Relaxed structures: P63/mmc Zr(0001) on P6/mmm YB2(10-11)

9 cells of Zr(0001) on 5 of YB2(10-11), with [2-1-10] along [4-51-3]; the film is strained by −1.1% and −2.0% in the plane and +1.1% along its normal. The learned potential PET-MAD placed the film on the substrate, for up to three pairs of terminations. DFT then relaxed up to 6 Å on each side of the interface, with the rest of the substrate held and the rest of the film rigid, and the same atoms of each slab alone.

The interface (B60Y30Zr45), relaxed in r2SCAN+rVV10:
135
Lattice="-8.2395 -4.8007 0 8.2395 -4.8007 0 0 0 38.4" pbc="T T F"
Y -1.647 -8.563 7.001
Y 1.649 -8.563 7.001
B -3.293 -6.433 7.042
B 0.002 -6.433 7.042
B 3.298 -6.433 7.042
Y -3.295 -3.763 7.001
Y 0.001 -3.763 7.001
Y 3.296 -3.763 7.001
B -1.645 -1.632 7.042
B 1.65 -1.632 7.042
B -4.942 -5.883 7.507
B -1.647 -5.883 7.507
B 1.649 -5.883 7.507
B 4.945 -5.883 7.507
B 0.001 -1.083 7.507
B 0 -9.447 9.048
B -4.944 -4.646 9.048
B -1.648 -4.646 9.048
B 1.648 -4.646 9.048
B 4.944 -4.646 9.048
Y -3.296 -6.806 9.486
Y 0 -6.806 9.486
Y 3.296 -6.806 9.486
Y -1.648 -2.006 9.486
Y 1.648 -2.006 9.486
B -6.593 -4.107 9.773
B -3.297 -4.107 9.773
B -0.001 -4.107 9.773
B 3.295 -4.107 9.773
B 6.591 -4.107 9.773
B -1.647 -7.781 11.354
B 1.649 -7.781 11.354
B -3.294 -2.981 11.354
B 0.001 -2.981 11.354
B 3.297 -2.981 11.354
Y -4.944 -5.091 11.727
Y -1.648 -5.091 11.727
Y 1.648 -5.091 11.727
Y 4.944 -5.091 11.727
Y 0 -0.29 11.727
B -3.296 -7.208 12.109
B 0 -7.208 12.109
B 3.296 -7.208 12.109
B -1.648 -2.408 12.109
B 1.648 -2.408 12.109
B -3.296 -6.077 13.639
B 0 -6.077 13.639
B 3.296 -6.077 13.639
B -1.648 -1.276 13.639
B 1.648 -1.276 13.639
Y -1.648 -8.195 14.022
Y 1.648 -8.195 14.022
Y -3.296 -3.394 14.022
Y 0 -3.394 14.022
Y 3.296 -3.394 14.022
B -4.948 -5.505 14.396
B -1.64 -5.506 14.395
B 1.651 -5.516 14.405
B 4.944 -5.513 14.404
B -0.002 -0.713 14.403
B -0.002 -9.194 15.932
B -4.943 -4.389 15.934
B -1.647 -4.391 15.932
B 1.65 -4.391 15.93
B 4.944 -4.395 15.923
Y -3.294 -6.498 16.27
Y 0.012 -6.498 16.313
Y 3.296 -6.506 16.338
Y -1.65 -1.703 16.337
Y 1.637 -1.697 16.306
B -1.642 -8.629 16.684
B 1.642 -8.633 16.71
B -3.296 -3.84 16.697
B 0.007 -3.828 16.707
B 3.291 -3.83 16.684
B -1.668 -7.519 18.149
B 3.314 -2.722 18.141
B 1.634 -7.515 18.22
B 0.013 -2.71 18.215
B -3.296 -2.763 18.255
Y -4.937 -4.812 18.608
Y -1.65 -4.801 18.597
Y 1.661 -4.802 18.648
Y 4.945 -4.845 18.633
Y 8.232 -4.799 18.645
B -3.297 -7.053 18.792
B -0.016 -6.992 18.935
B 1.661 -2.196 18.927
B 3.304 -7.019 19.007
B -1.655 -2.212 18.995
Zr -1.782 -7.384 20.692
Zr 3.411 -2.648 20.679
Zr 1.6 -7.581 20.779
Zr -3.284 -3.202 20.789
Zr 0.033 -2.743 20.778
Zr 3.472 -5.413 21.426
Zr 6.414 -5.391 21.435
Zr -6.47 -5.334 21.485
Zr 0.043 -5.303 21.494
Zr -3.326 -5.502 23.295
Zr -0.598 -7.114 23.709
Zr 4.904 -3.747 23.679
Zr 2.143 -2.352 23.661
Zr -3.333 -2.067 23.682
Zr -0.799 -3.65 23.793
Zr -5.92 -3.619 23.809
Zr -0.336 -0.529 23.895
Zr 2.036 -5.325 23.96
Zr 0.261 -8.546 26.347
Zr -2.485 -6.946 26.347
Zr 3.008 -6.946 26.347
Zr -5.231 -5.346 26.347
Zr 0.261 -5.346 26.347
Zr 5.754 -5.346 26.347
Zr -2.485 -3.746 26.347
Zr 3.008 -3.746 26.347
Zr 0.261 -2.145 26.347
Zr -0.642 -6.955 28.972
Zr -3.389 -5.354 28.972
Zr 2.104 -5.354 28.972
Zr -6.135 -3.754 28.972
Zr -0.642 -3.754 28.972
Zr 4.851 -3.754 28.972
Zr -3.389 -2.154 28.972
Zr 2.104 -2.154 28.972
Zr -0.642 -0.554 28.972
Zr 0.242 -8.56 31.419
Zr -2.504 -6.96 31.419
Zr 2.989 -6.96 31.419
Zr -5.251 -5.359 31.419
Zr 0.242 -5.359 31.419
Zr 5.735 -5.359 31.419
Zr -2.504 -3.759 31.419
Zr 2.989 -3.759 31.419
Zr 0.242 -2.159 31.419

The strained slab of P63/mmc Zr(0001) alone (Zr45), relaxed in r2SCAN+rVV10:
45
Lattice="-8.2395 -4.8007 0 8.2395 -4.8007 0 0 0 24" pbc="T T F"
Zr 0.373 -8.557 6.916
Zr -2.378 -6.97 6.916
Zr 3.117 -6.968 6.914
Zr -5.131 -5.361 6.914
Zr 0.363 -5.361 6.915
Zr 5.856 -5.362 6.915
Zr -2.373 -3.759 6.915
Zr 3.119 -3.76 6.916
Zr 0.369 -2.164 6.915
Zr -3.275 -5.362 9.344
Zr 2.218 -5.363 9.344
Zr -0.528 -0.56 9.345
Zr -0.529 -6.961 9.353
Zr -6.021 -3.762 9.357
Zr -0.527 -3.761 9.357
Zr 4.965 -3.763 9.358
Zr -3.275 -2.161 9.352
Zr 2.218 -2.161 9.352
Zr 0.338 -8.552 12.002
Zr -2.408 -6.952 12.002
Zr 3.085 -6.952 12.002
Zr -5.154 -5.352 12.002
Zr 0.338 -5.352 12.002
Zr 5.832 -5.352 12.002
Zr -2.408 -3.752 12.002
Zr 3.085 -3.752 12.002
Zr 0.339 -2.152 12.002
Zr -0.565 -6.961 14.626
Zr -3.311 -5.361 14.626
Zr 2.182 -5.361 14.626
Zr -6.058 -3.76 14.626
Zr -0.565 -3.76 14.626
Zr 4.928 -3.76 14.626
Zr -3.311 -2.16 14.626
Zr 2.182 -2.16 14.626
Zr -0.565 -0.56 14.626
Zr 0.32 -8.566 17.074
Zr -2.427 -6.966 17.074
Zr 3.066 -6.966 17.074
Zr -5.174 -5.365 17.074
Zr 0.32 -5.365 17.074
Zr 5.812 -5.365 17.074
Zr -2.427 -3.765 17.074
Zr 3.066 -3.765 17.074
Zr 0.32 -2.165 17.074
